Relaxed structures: R-3m KErTe2(10-14) on Fd-3m Si(110)

3 cells of KErTe2(10-14) on 6 of Si(110), with [12-3-1] along [001]; the film is strained by +3.1% and −4.7% in the plane and +0.2% along its normal. The learned potential PET-MAD placed the film on the substrate, for up to three pairs of terminations. DFT then relaxed up to 6 Å on each side of the interface, with the rest of the substrate held and the rest of the film rigid, and the same atoms of each slab alone.

The interface (18 Er, 12 H, 18 K, 144 Si and 36 Te atoms), relaxed in r2SCAN+rVV10:
228
Lattice="0 10.862 0 -11.5209 -5.431 0 0 0 56" pbc="T T F"
H -11.513 -3.208 7.137
H -7.673 -3.208 7.137
H -9.589 -0.851 7.137
H -5.749 -0.851 7.137
H -1.909 -0.851 7.137
H -11.513 2.223 7.137
H -7.673 2.223 7.137
H -3.832 2.223 7.137
H -9.589 4.58 7.137
H -5.749 4.58 7.137
H -1.909 4.58 7.137
H -3.832 7.654 7.137
Si -11.513 -4.076 8.353
Si -9.593 0.02 8.352
Si -5.753 0.02 8.352
Si -1.913 0.02 8.352
Si -11.513 1.355 8.353
Si -7.672 1.355 8.353
Si -3.832 1.355 8.353
Si -9.593 5.451 8.352
Si -5.753 5.451 8.352
Si -1.913 5.451 8.352
Si -7.672 6.786 8.353
Si -3.832 6.786 8.353
Si -11.515 -2.708 10.253
Si -7.675 -2.708 10.253
Si -9.594 -1.354 10.251
Si -5.754 -1.354 10.251
Si -11.515 2.723 10.253
Si -7.675 2.723 10.253
Si -3.834 2.723 10.253
Si -9.594 4.077 10.251
Si -5.754 4.077 10.251
Si -1.914 4.077 10.251
Si -3.834 8.154 10.253
Si -1.914 9.508 10.251
Si -11.517 -4.072 12.165
Si -9.599 0.004 12.166
Si -5.758 0.004 12.166
Si -1.918 0.004 12.166
Si -11.517 1.359 12.165
Si -7.677 1.359 12.165
Si -3.836 1.359 12.165
Si -9.599 5.435 12.166
Si -5.758 5.435 12.166
Si -1.918 5.435 12.166
Si -7.677 6.79 12.165
Si -3.836 6.79 12.165
Si -7.681 -2.716 14.08
Si -9.601 -1.358 14.08
Si -5.76 -1.358 14.08
Si -7.681 2.715 14.08
Si -3.84 2.715 14.08
Si 0 2.716 14.08
Si -9.601 4.073 14.08
Si -5.76 4.073 14.08
Si -1.92 4.073 14.08
Si -3.84 8.146 14.08
Si 0 8.146 14.08
Si -1.92 9.504 14.08
Si -9.601 0 16
Si -5.76 0 16
Si -1.92 0 16
Si -7.681 1.358 16
Si -3.84 1.358 16
Si 0 1.358 16
Si -9.601 5.431 16
Si -5.76 5.431 16
Si -1.92 5.431 16
Si -7.681 6.789 16
Si -3.84 6.789 16
Si 0 6.789 16
Si -7.681 -2.716 17.92
Si -9.601 -1.358 17.92
Si -5.76 -1.358 17.92
Si -7.681 2.715 17.92
Si -3.84 2.715 17.92
Si 0 2.716 17.92
Si -9.601 4.073 17.92
Si -5.76 4.073 17.92
Si -1.92 4.073 17.92
Si -3.84 8.146 17.92
Si 0 8.146 17.92
Si -1.92 9.504 17.92
Si -9.601 0 19.84
Si -5.76 0 19.84
Si -1.92 0 19.84
Si -7.681 1.358 19.84
Si -3.84 1.358 19.84
Si 0 1.358 19.84
Si -9.601 5.431 19.84
Si -5.76 5.431 19.84
Si -1.92 5.431 19.84
Si -7.681 6.789 19.84
Si -3.84 6.789 19.84
Si 0 6.789 19.84
Si -7.681 -2.716 21.76
Si -9.601 -1.358 21.76
Si -5.76 -1.358 21.76
Si -7.681 2.715 21.76
Si -3.84 2.715 21.76
Si 0 2.715 21.76
Si -9.601 4.073 21.76
Si -5.76 4.073 21.76
Si -1.92 4.073 21.76
Si -3.84 8.146 21.76
Si 0 8.146 21.76
Si -1.92 9.504 21.76
Si -9.601 0 23.68
Si -5.76 0 23.68
Si -1.92 0 23.68
Si -7.681 1.358 23.68
Si -3.84 1.358 23.68
Si 0 1.358 23.68
Si -9.601 5.431 23.68
Si -5.76 5.431 23.68
Si -1.92 5.431 23.68
Si -7.681 6.789 23.68
Si -3.84 6.789 23.68
Si 0 6.789 23.68
Si -7.639 -2.711 25.597
Si -9.579 -1.385 25.584
Si -5.736 -1.344 25.594
Si -7.693 2.725 25.608
Si -3.846 2.742 25.586
Si -0.007 2.734 25.611
Si -9.606 4.078 25.591
Si -5.776 4.081 25.648
Si -1.93 4.091 25.615
Si -3.849 8.111 25.619
Si -0.003 8.133 25.616
Si -1.927 9.48 25.608
Si -11.51 -4.113 27.5
Si -9.574 -0.028 27.476
Si -5.735 0.032 27.491
Si -1.918 0.022 27.508
Si -11.511 1.283 27.517
Si -7.677 1.346 27.519
Si -3.799 1.388 27.482
Si -9.567 5.467 27.47
Si -7.636 6.79 27.545
Si -1.965 5.448 27.554
Si -3.887 6.81 27.593
Si -5.755 5.376 27.658
Si -11.462 2.988 29.033
Si -7.599 -2.312 29.069
Si -2.024 9.256 29.13
Si -11.437 -2.675 29.347
Si -7.903 2.79 29.382
Si -1.933 3.99 29.421
Si -9.599 -1.242 29.465
Si -5.746 3.806 29.537
Si -9.642 4.346 29.488
Si -3.97 8.115 29.515
Si -5.678 -1.083 29.551
Si -3.846 2.44 29.581
Te -1.345 5.451 31.567
Te -8.67 1.86 31.779
Te -11.187 -3.686 31.86
Er -5.869 0.744 31.885
K -8.174 5.682 32.079
Er -9.933 -0.872 32.23
Er -2.532 2.648 32.189
Te -5.312 3.986 32.168
K -0.2 9.121 32.205
Te -7.18 -1.996 32.546
Te -3.187 -0.27 32.548
K -4.21 7.233 32.487
Te -6.198 1.05 35.189
Te -10.121 -0.728 35.288
Te -2.398 2.885 35.252
K -9.101 2.722 35.391
K -1.528 6.331 35.425
Er -7.251 -1.77 35.5
Er -3.43 -0.017 35.493
K -5.393 4.507 35.547
Er -11.123 -3.614 35.584
Te -8.338 6.188 35.631
Te -4.452 7.954 35.737
Te -0.557 9.798 35.653
Te -11.137 -3.572 38.562
Te -7.297 -1.762 38.562
Te -3.457 0.049 38.562
K -10.237 -0.118 38.736
K -6.396 1.692 38.736
K -2.556 3.502 38.736
Er -8.316 6.216 38.736
Er -4.476 8.027 38.736
Er -0.636 9.837 38.736
Te -9.334 3.333 38.909
Te -5.494 5.143 38.909
Te -1.653 6.953 38.909
Te -8.397 6.263 41.813
Te -4.557 8.073 41.813
Te -0.717 9.884 41.813
K -11.337 -2.956 41.987
K -7.497 -1.145 41.987
K -3.657 0.665 41.987
Er -9.417 3.379 41.988
Er -5.577 5.189 41.988
Er -1.736 6.999 41.988
Te -10.434 0.495 42.16
Te -6.594 2.306 42.16
Te -2.754 4.116 42.16
Te -9.437 3.431 45.121
Te -5.597 5.242 45.121
Te -1.756 7.052 45.121
K -8.527 -4.02 45.296
Te -11.472 -2.385 45.276
K -4.687 -2.21 45.296
Te -7.632 -0.574 45.276
K -0.846 -0.4 45.296
Er -10.468 0.55 45.284
Te -3.792 1.236 45.276
Er -6.628 2.36 45.284
Er -2.788 4.17 45.284
Er -11.46 -2.461 48.255
Er -7.62 -0.651 48.255
Er -3.779 1.159 48.255
Te -10.445 0.461 48.402
Te -6.605 2.272 48.402
Te -2.764 4.082 48.402
K -9.571 3.97 48.637
K -5.731 5.78 48.637
K -1.89 7.591 48.637
Te -8.693 -3.417 48.792
Te -4.853 -1.607 48.792
Te -1.012 0.204 48.792

The strained slab of R-3m KErTe2(10-14) alone (18 Er, 18 K and 36 Te atoms), relaxed in r2SCAN+rVV10:
72
Lattice="0 10.862 0 -11.5209 -5.431 0 0 0 30.24" pbc="T T F"
Te -8.998 2.05 6.746
Te -5.157 3.861 6.748
Te -1.317 5.67 6.745
K -8.13 5.573 6.827
K -4.291 7.382 6.831
K -0.45 9.193 6.827
Te -11.102 -3.577 7.138
Te -7.262 -1.767 7.138
Te -3.422 0.043 7.138
Er -10.079 -0.686 7.294
Er -6.239 1.125 7.294
Er -2.399 2.935 7.294
Er -11.074 -3.682 10.228
Er -7.234 -1.872 10.228
Te -10.061 -0.771 10.224
Er -3.393 -0.061 10.228
Te -6.221 1.039 10.225
K -9.17 2.713 10.191
Te -2.38 2.85 10.225
K -5.33 4.522 10.194
K -1.489 6.335 10.191
Te -8.27 6.137 10.38
Te -4.429 7.947 10.381
Te -0.589 9.758 10.38
Te -11.11 -3.618 13.316
Te -7.27 -1.808 13.316
Te -3.429 0.003 13.316
K -10.209 -0.164 13.49
K -6.369 1.646 13.49
K -2.529 3.456 13.49
Er -8.289 6.17 13.49
Er -4.449 7.98 13.49
Er -0.609 9.791 13.49
Te -9.307 3.287 13.663
Te -5.466 5.097 13.663
Te -1.626 6.907 13.663
Te -8.37 6.217 16.567
Te -4.53 8.027 16.567
Te -0.69 9.838 16.567
K -11.31 -3.002 16.741
K -7.47 -1.191 16.741
K -3.629 0.619 16.741
Er -9.389 3.333 16.741
Er -5.549 5.143 16.741
Er -1.709 6.953 16.741
Te -10.407 0.449 16.914
Te -6.567 2.26 16.914
Te -2.726 4.07 16.914
Te -9.41 3.385 19.875
Te -5.569 5.196 19.875
Te -1.729 7.006 19.875
Te -11.445 -2.431 20.029
Te -7.605 -0.62 20.029
Er -10.441 0.504 20.037
Te -3.765 1.19 20.029
Er -6.601 2.314 20.037
Er -2.76 4.124 20.037
K -8.5 6.796 20.049
K -4.659 8.606 20.049
K -0.819 10.416 20.049
Er -11.433 -2.507 23.008
Er -7.592 -0.697 23.008
Er -3.752 1.113 23.008
Te -10.418 0.415 23.155
Te -6.577 2.226 23.155
Te -2.737 4.036 23.155
K -9.543 3.924 23.391
K -5.703 5.734 23.391
K -1.863 7.545 23.391
Te -8.666 -3.463 23.545
Te -4.825 -1.653 23.545
Te -0.985 0.158 23.545
